Relaxed structures: amorphous In82Zn13Ge5 oxide

A learned potential made each cell by melting and quenching, and DFT then relaxed it at 0 K.

A cell of the glass, with its volume free (Ge2In34O60Zn5), relaxed in r2SCAN+rVV10:
101
Lattice="11.1127 0 0 0 11.1127 0 0 0 11.1127" pbc="T T T"
In 2.405 1.193 0.002
In 4.804 9.132 0.064
O 9.42 10.327 0.06
O 0.484 0.471 0.212
O 0.798 3.218 0.314
O 8.705 4.94 0.337
Zn 2.566 7.138 0.542
O 6.479 7.524 0.525
O 2.761 5.269 0.859
O 7.569 1.822 0.975
In 10.207 6.363 0.99
In 9.582 1.158 1.052
O 5.997 4.519 1.213
O 3.523 2.345 1.309
O 0.825 7.823 1.287
In 0.336 9.83 1.295
O 9.001 7.945 1.396
O 3.955 8.005 1.58
In 7.741 3.661 1.982
In 4.151 4.297 2.149
O 9.837 2.965 2.231
Zn 4.639 1.217 2.321
In 0.771 3.72 2.326
O 5.196 10.556 2.444
In 7.137 7.741 2.514
O 1.958 10.349 2.639
O 10.389 11.029 2.713
O 10.869 5.594 2.846
Zn 0.826 7.237 3.125
In 3.595 9.148 3.184
O 2.409 4.368 3.442
O 7.853 9.434 3.53
O 7.726 6.064 3.568
O 4.622 2.46 3.845
O 4.742 5.52 3.774
O 7.642 2.887 3.909
O 0.748 2.273 3.964
In 1.32 0.266 4.3
In 9.694 2.519 4.31
O 5.512 8.277 4.291
In 9.647 9.941 4.313
In 6.206 10.346 4.281
O 2.231 7.67 4.363
O 10.49 7.958 4.35
In 9.491 6.196 4.654
In 3.077 5.866 4.926
In 2.855 2.936 4.973
O 3.585 10.239 4.988
In 6.196 6.175 5.073
O 9.059 0.689 5.217
In 6.189 2.545 5.372
O 9.754 4.338 5.447
O 0.21 10.188 5.596
O 6.064 0.413 5.927
O 2.191 1.246 5.993
In 0.941 8.326 5.992
O 2.081 4.526 6.186
O 6.256 4.465 6.242
In 4.371 8.82 6.302
Zn 4.007 0.565 6.45
O 7.945 6.641 6.443
O 4.509 6.714 6.37
O 4.381 2.521 6.662
O 11.059 6.704 6.828
Ge 9.129 1.222 6.926
In 0.084 4.547 6.92
O 10.624 2.158 6.997
O 7.823 2.388 6.972
O 6.539 8.963 7.068
O 2.527 8.179 7.351
In 7.854 4.429 7.493
Ge 7.37 7.616 7.814
O 4.218 10.303 7.846
In 1.522 1.943 7.852
O 8.801 10.991 8.016
In 6.355 10.794 8.17
O 9.575 5.021 8.414
In 4.074 6.64 8.4
O 1.177 0.11 8.587
In 4.899 3.04 8.617
O 0.869 3.777 8.685
O 6.237 6.676 8.804
In 10.615 7.069 8.844
O 8.669 7.955 8.974
In 2.387 9.553 9.017
O 6.001 1.391 9.181
O 3.984 4.827 9.245
O 6.827 3.944 9.338
O 2.991 2.307 9.424
O 0.314 8.881 9.441
In 10.45 10.888 9.441
O 9.47 1.918 10.028
O 3.453 7.836 9.959
O 6.402 9.75 10.022
In 10.242 3.854 10.108
Zn 7.452 2.12 10.174
In 2.236 4.261 10.255
O 0.188 5.83 10.396
In 6.702 5.568 10.68
In 8.054 8.852 10.846
O 3.17 10.407 10.813

A cell of the glass, with its volume free (Ge2In34O61Zn6), relaxed in r2SCAN+rVV10:
103
Lattice="11.0654 0 0 0 11.0654 0 0 0 11.0654" pbc="T T T"
In 7.719 1.998 0.094
O 2.459 6.124 0.118
O 7.754 4.15 0.279
O 5.362 5.274 0.349
O 3.277 0.451 0.423
In 1.64 1.931 0.61
O 5.892 1.444 0.997
In 5.672 7.319 1.034
In 10.102 0.003 1.196
O 9.151 8.021 1.245
In 3.658 4.502 1.281
O 2.227 9.032 1.295
O 9.324 1.929 1.448
In 8.688 5.841 1.35
Ge 2.379 7.305 1.416
Zn 4.824 10.76 1.504
O 5.995 9.265 1.838
O 1.892 3.512 2.107
O 3.915 6.767 2.183
O 0.89 0.726 2.335
O 0.993 6.771 2.357
Zn 10.542 8.03 2.488
O 7.007 6.622 2.613
In 5.925 2.372 2.852
O 9.79 4.943 2.914
O 9.214 10.29 2.938
In 7.737 8.756 3.001
O 3.765 0.254 3.093
O 4.494 3.759 3.076
In 2.111 10.015 3.249
In 9.546 2.886 3.256
In 0.943 5.028 3.475
In 1.973 1.949 3.688
O 7.517 3.462 3.665
O 0.396 9.007 3.837
O 9.112 7.341 4.031
O 6.498 0.849 4.079
In 4.483 6.983 4.203
O 0.364 3.207 4.347
In 7.826 5.578 4.44
O 3.566 8.82 4.414
O 2.877 5.616 4.527
In 5.092 10.472 4.521
In 10.326 10.767 4.699
O 6.496 8.908 4.771
O 1.302 0.196 5.005
O 9.471 1.574 4.986
O 3.232 2.193 5.219
O 5.722 5.635 5.17
In 4.363 3.909 5.304
In 10.726 7.634 5.315
In 7.564 2.096 5.533
O 0.357 5.694 5.513
O 8.69 4.224 5.925
O 9.72 9.273 6.12
In 10.709 3.784 6.303
O 5.828 2.722 6.355
Zn 3.153 9.016 6.434
O 4.093 10.724 6.362
In 2.251 6.12 6.527
In 7.665 9.028 6.532
O 7.603 6.922 6.603
O 1.337 8.142 6.57
In 2.345 1.007 6.696
O 7.202 0.167 6.831
O 3.421 4.486 7.045
Zn 5.749 6.294 7.068
O 4.005 7.415 7.169
O 0.89 2.495 7.375
In 5.32 1.019 7.489
Zn 8.641 5.601 7.476
In 0.213 9.283 7.988
O 9.994 10.929 8.046
O 10.402 5.006 8.113
O 3.565 1.905 8.316
O 1.647 10.819 8.27
O 1.933 5.681 8.645
In 2.411 3.612 8.712
O 7.345 9.187 8.688
In 8.124 0.242 8.776
O 7.76 4.635 8.884
O 5.401 5.826 8.893
In 0.093 1.252 8.996
O 10.054 7.912 8.991
O 4.479 10.67 9.194
In 3.573 6.849 9.311
O 6.495 1.549 9.357
Zn 5.617 9.225 9.404
O 1.742 8.267 9.473
O 9.18 2.014 9.561
In 0.4 6.531 9.697
In 9.661 4.002 9.832
O 0.722 2.994 10.068
Ge 6.636 5.245 10.106
In 4.579 1.543 10.245
In 2.524 10.049 10.193
In 8.609 8.522 10.324
O 4.499 8.235 10.572
O 3.351 3.179 10.734
O 0.573 0.153 10.788
O 7.352 6.832 10.753
O 8.541 10.596 10.835
O 10.269 5.566 11.038

A cell of the glass, with its volume free (Ge2In34O60Zn5), relaxed in r2SCAN+rVV10:
101
Lattice="11.0661 0 0 0 11.0661 0 0 0 11.0661" pbc="T T T"
O 1.526 6.825 0.097
O 9.828 7.378 0.055
O 4.586 5.623 0.174
O 2.141 1.022 0.264
O 7.839 2.608 0.537
In 8.857 5.7 0.684
In 5.917 9.418 0.731
O 0.776 9.64 0.693
O 10.55 1.284 0.791
In 8.549 0.622 0.902
In 0.196 3.325 1.03
In 2.617 5.339 1.133
In 3.91 1.323 1.338
O 8.021 9.794 1.335
In 0.204 7.705 1.578
O 5.277 10.988 1.897
In 0.946 0.276 2.043
O 6.378 4.062 1.968
In 5.636 6.33 2.051
O 9.399 4.153 2.232
O 0.722 5.251 2.202
O 7.749 6.577 2.28
Ge 7.926 3.145 2.4
O 5.679 8.402 2.546
O 0.906 2.437 2.825
O 4.018 2.766 2.846
O 3.771 5.663 2.752
O 8.314 1.468 2.869
O 2.752 0.246 3.054
O 1.691 8.025 3.091
O 9.944 7.965 3.213
In 8.014 8.794 3.164
In 4.269 9.907 3.531
O 10.799 10.702 3.598
In 0.069 4.148 3.916
In 5.362 3.793 3.984
In 2.577 2.179 4.169
O 7.563 3.648 4.175
O 5.852 5.774 4.179
In 2.589 6.47 4.204
In 7.991 5.829 4.312
In 0.351 8.913 4.464
In 9.422 0.731 4.634
O 2.002 4.319 4.806
O 3.861 8.329 4.835
O 7.927 10.31 4.805
O 7.381 7.758 4.965
O 10.181 2.661 5.142
O 4.595 0.159 5.158
O 9.908 5.438 5.166
In 5.433 7.185 5.636
Zn 6.404 0.205 5.679
O 1.113 6.889 5.74
O 4.572 3.167 5.802
O 1.904 1.61 5.996
O 9.992 8.223 6.056
O 1.457 9.664 6.146
In 8.47 3.403 6.198
O 3.641 6.237 6.169
Ge 10.57 6.57 6.386
O 7.501 5.199 6.48
O 7.234 1.753 6.594
In 8.023 8.817 6.646
In 3.118 0.073 6.699
O 9.977 0.373 6.729
In 3.086 4.334 6.699
In 2.562 7.981 6.909
In 0.218 2.146 7.079
Zn 10.912 9.762 7.405
O 6.727 10.329 7.44
In 5.551 2.556 7.626
O 6.278 7.478 7.584
O 3.773 9.439 7.688
O 9.729 3.296 7.834
Zn 8.413 0.208 8.026
O 1.697 3.924 8.116
O 10.451 6.231 8.064
O 3.915 1.435 8.153
O 4.786 4.653 8.325
In 6.821 5.53 8.37
O 9.173 9.314 8.354
In 5.492 9.153 8.72
O 2.448 6.907 8.759
O 0.858 1.515 8.924
O 6.973 3.305 8.989
O 0.985 9.629 8.972
In 0.758 5.406 9.409
Zn 3.94 5.96 9.454
In 2.646 2.359 9.618
In 8.935 2.868 9.668
O 9.032 0.735 9.798
Zn 8.813 8.531 10.047
O 6.927 8.809 10.135
In 0.235 0.073 10.201
In 2.22 8.624 10.264
O 7.262 5.531 10.413
O 4.235 8.98 10.518
O 10.162 4.372 10.573
O 4.48 2.482 10.764
O 1.818 3.985 10.833
In 5.981 3.842 10.904

A cell of the glass, with its volume free (Ge2In34O60Zn5), relaxed in r2SCAN+rVV10:
101
Lattice="10.9289 0 0 0 10.9289 0 0 0 10.9289" pbc="T T T"
In 4.462 8.939 0.218
Zn 9.505 8.822 0.27
O 9.715 3.981 0.352
In 7.724 3.219 0.526
In 4.032 1.866 0.567
In 2.765 5.394 0.674
Zn 9.944 5.803 1.164
O 10.498 0.79 1.327
O 6.087 9.669 1.434
O 3.535 7.329 1.469
In 1.504 -0.001 1.623
O 7.564 1.372 1.563
O 2.054 2.161 1.559
In 0.152 3.017 1.625
O 0.812 5.119 1.758
O 3.245 9.867 1.806
O 6.943 6.973 1.86
Zn 5.262 5.623 1.98
O 8.844 9.204 2.071
O 6.851 4.293 2.158
O 3.673 4.496 2.331
Ge 7.16 8.668 2.328
O 4.723 1.546 2.587
O 1.038 8.952 2.597
Ge 2.779 8.321 2.782
In 9.044 0.744 2.898
O 9.505 6.395 3.015
O 9.811 2.748 3.221
In 3.008 2.687 3.384
In 6.277 2.681 3.451
In 7.599 5.711 3.693
In 10.225 8.591 3.652
Zn 4.159 10.803 3.692
O 2.371 0.769 3.91
In 0.406 5.558 3.871
O 2.243 6.891 3.905
O 6.89 8.837 4.046
O 5.371 6.128 4.088
O 3.933 8.886 4.05
O 7.622 1.384 4.396
O 1.76 4.022 4.456
O 9.296 10.233 4.496
In 3.537 5.26 4.652
O 4.605 3.363 4.753
O 7.411 3.951 4.799
O 10.842 7.31 5.155
In 9.245 2.872 5.303
In 5.456 7.826 5.294
In 7.074 10.566 5.363
O 4.999 0.327 5.621
O 10.305 4.741 5.591
O 0.996 9.786 5.614
O 7.495 6.44 5.802
In 1.783 0.756 5.892
O 10.773 1.596 5.912
In 1.866 7.929 5.876
Zn 4.497 2.119 6.28
O 2.465 5.722 6.501
In 10.123 10.419 6.53
In 1.116 4.047 6.649
In 9.435 6.66 6.557
O 3.856 8.105 6.638
In 6.639 4.638 6.662
O 6.355 9.06 6.734
O 2.626 2.527 6.821
O 8.235 0.208 7.025
O 8.374 3.418 7.259
O 9.338 8.544 7.494
O 5.692 2.905 7.601
In 4.636 9.966 7.678
O 2.856 0.12 7.767
O 5.171 5.592 7.911
O 1.38 7.928 7.932
In 7.352 1.726 8.121
O 10.157 5.731 8.237
O 0.132 0.054 8.296
In 3.377 6.751 8.273
In 7.655 9.302 8.443
O 0.528 3.251 8.525
O 6.257 0.026 8.745
In 2.121 1.947 8.865
In 9.526 3.932 9.029
In 1.702 9.726 9.05
O 3.631 8.701 9.271
In 5.205 4.074 9.421
In 0.211 7.052 9.443
O 8.716 2.025 9.727
O 7.462 4.633 9.746
O 2.054 6.033 9.817
O 6.389 8.291 9.852
In 10.199 0.559 10.088
O 3.313 3.25 10.062
O 8.512 10.208 10.245
O 1.547 0.549 10.401
In 7.041 6.507 10.528
O 0.391 8.855 10.526
O 5.941 2.444 10.618
O 4.509 0.079 10.665
O 9.224 6.942 10.739
In 6.629 0.266 10.903
O 5.025 5.624 10.904

A cell of the glass, with its volume free (Ge2In34O61Zn6), relaxed in r2SCAN+rVV10:
103
Lattice="10.9983 0 0 0 10.9983 0 0 0 10.9983" pbc="T T T"
O 2.658 2.217 0.087
O 9.42 7.133 0.052
O 9.468 10.073 0.073
Zn 9.694 1.148 0.274
O 1.323 8.073 0.599
O 1.135 5.241 0.682
In 5.452 7.382 0.823
O 5.09 2.703 0.99
Zn 4.979 4.598 1.123
O 0.04 2.402 1.32
O 3.734 6.108 1.317
In 8.331 8.681 1.295
O 1.305 10.545 1.429
In 10.787 6.768 1.531
O 8.711 4.565 1.787
Zn 2.614 8.966 1.824
Zn 5.183 10.635 1.775
In 1.983 1.447 1.936
O 4.553 8.814 2.114
O 7.004 7.29 2.379
O 9.449 0.698 2.543
In 2.26 5.113 2.496
Zn 9.812 3.089 2.59
O 7.033 10.177 2.558
O 9.867 8.508 2.751
O 3.897 0.596 2.878
O 2.546 3.157 2.991
In 4.878 2.469 3.097
O 5.559 4.565 3.052
In 0.076 10.305 3.241
Ge 7.911 0.516 3.347
In 7.503 5.305 3.343
O 0.452 6.009 3.331
O 6.96 2.002 3.401
O 1.903 9.035 3.611
O 1.357 0.866 3.949
In 6.008 8.514 3.864
O 9.415 3.543 4.391
O 2.882 5.617 4.378
In 3.035 10.616 4.746
O 8.63 6.302 4.821
In 1.97 7.374 4.861
In 9.396 8.236 4.92
O 4.212 2.849 5.023
O 5.148 7.017 4.99
O 8.148 0.472 5.116
In 1.961 2.555 5.063
In 4.714 4.955 5.129
In 10.502 5.267 5.139
O 5.017 9.937 5.112
O 10.462 9.962 5.221
In 7.73 2.631 5.435
O 7.467 8.788 5.445
O 6.805 4.495 5.506
O 0.121 7.295 5.872
O 1.036 4.118 6.084
O 2.593 9.138 6.204
O 2.832 1.058 6.367
In 6.602 10.45 6.44
In 4.449 8.011 6.662
In 9.75 0.141 6.773
O 0.302 1.458 6.833
O 6.297 1.543 6.834
In 7.673 5.819 6.926
O 2.739 6.806 6.942
In 4.398 2.186 7.148
O 8.834 2.249 7.191
O 4.219 4.264 7.177
O 9.713 5.197 7.181
In 1.149 8.339 7.569
In 10.528 3.303 7.671
O 5.789 6.553 7.721
In 2.291 4.989 7.776
O 5.455 9.363 7.955
O 8.012 10.821 8.061
In 1.649 0.928 8.311
O 10.526 9.527 8.272
O 8.351 7.392 8.355
O 1.419 3.242 8.631
In 7.388 2.012 8.694
O 7.395 4.333 8.667
O 3.669 1.02 8.901
O 0.969 6.653 8.926
In 5.339 4.863 8.981
O 2.06 9.779 9.039
In 9.947 6.227 9.141
Zn 6.328 7.803 9.051
O 5.4 2.703 9.347
In 8.67 9.282 9.275
In 4.116 9.944 9.465
O 3.371 5.041 9.631
O 10.032 4.221 9.808
O 0.232 0.99 9.91
O 4.226 7.95 10.149
Ge 4.332 1.866 10.541
In 2.497 6.649 10.55
In 0.557 9.932 10.539
O 8.146 2.121 10.623
In 0.862 3.377 10.646
O 6.936 8.696 10.669
In 8.076 4.242 10.805
O 6.25 5.518 10.921
O 4.881 0.189 10.975

A cell of the glass, with its volume free (Ge2In34O60Zn5), relaxed in r2SCAN+rVV10:
101
Lattice="11.0562 0 0 0 11.0562 0 0 0 11.0562" pbc="T T T"
In 7.975 4.621 0.134
In 2.945 7.64 0.108
In 5.514 10.553 0.179
In 7.936 1.499 0.299
In 0.16 10.472 0.411
O 0.991 3.323 0.522
O 6.26 5.654 0.485
O 7.126 8.202 0.591
O 5.828 1.641 0.659
O 1.445 6.137 0.792
O 3.615 3.735 1.059
O 10.155 8.831 1.313
O 1.894 9.104 1.307
In 10.45 2.48 1.605
O 8.482 3.184 1.589
O 2.947 0.905 1.685
Zn 0.578 7.626 1.733
O 8.084 0.121 1.847
O 4.301 7.246 1.754
O 5.208 10.068 2.145
In 4.509 2.246 2.221
In 1.964 4.449 2.194
O 11.04 0.574 2.303
In 6.778 7.271 2.425
In 3.231 10.065 2.686
In 9.465 10.074 2.889
O 11.028 4.016 2.997
O 8.097 5.631 3.202
In 6.618 0.059 3.315
Zn 1.523 1.255 3.394
Ge 3.947 6.979 3.443
O 6.117 2.179 3.498
O 2.772 2.835 3.525
O 7.746 8.87 3.489
O 0.291 7.281 3.554
O 3.052 5.503 3.705
In 10.045 5.77 3.862
In 7.407 3.725 4.021
O 5.54 7.055 4.186
O 3.161 8.39 4.153
O 2.124 10.692 4.395
O 10.394 9.754 4.67
In 1.139 8.72 4.836
O 5.157 10.999 4.827
O 8.094 0.201 4.926
Zn 10.721 3.286 4.94
In 3.783 3.913 5.028
O 0.465 1.617 5.175
O 5.795 4.435 5.157
O 8.829 3.011 5.346
O 0.115 5.075 5.483
In 8.006 9.119 5.537
In 9.983 0.399 5.989
Zn 6.468 0.851 6.089
In 4.75 9.472 6.103
In 2.162 0.792 6.267
O 7.559 7.248 6.267
O 3.243 2.516 6.437
In 5.69 6.118 6.365
O 3.624 5.307 6.719
O 1.208 7.854 6.699
O 9.392 9.555 7.029
O 6.637 10.074 6.97
O 4.595 7.755 7.132
O 8.656 5.11 7.161
O 3.337 10.442 7.212
O 6.431 2.232 7.352
In 10.759 5.331 7.436
O 0.588 11.046 7.48
In 8.302 3.146 7.683
O 9.183 1.204 7.841
Ge 8.125 6.716 7.885
In 2.797 6.999 7.894
In 2.956 3.837 8.045
In 0.064 8.935 8.105
O 6.562 5.943 8.449
O 9.894 7.038 8.37
In 8.145 10.277 8.515
O 1.482 5.428 8.619
O 1.77 2.456 8.927
O 10.307 3.723 8.867
In 10.982 1.55 8.991
O 7.669 8.16 9.043
In 2.971 10.21 9.196
In 5.735 1.979 9.288
O 1.86 8.397 9.334
O 4.291 3.427 9.554
O 7.562 3.083 9.822
O 3.947 6.365 9.823
O 9.995 9.641 9.79
O 7.02 0.168 9.911
O 4.183 0.669 9.921
In 5.89 7.323 10
O 1.474 0.264 10.204
O 4.492 8.985 10.293
In 0.328 4.933 10.364
In 9.031 7.99 10.746
In 2.703 2.032 10.786
O 10.012 1.271 10.888
Zn 4.634 4.799 10.869
O 9.588 5.934 11.047
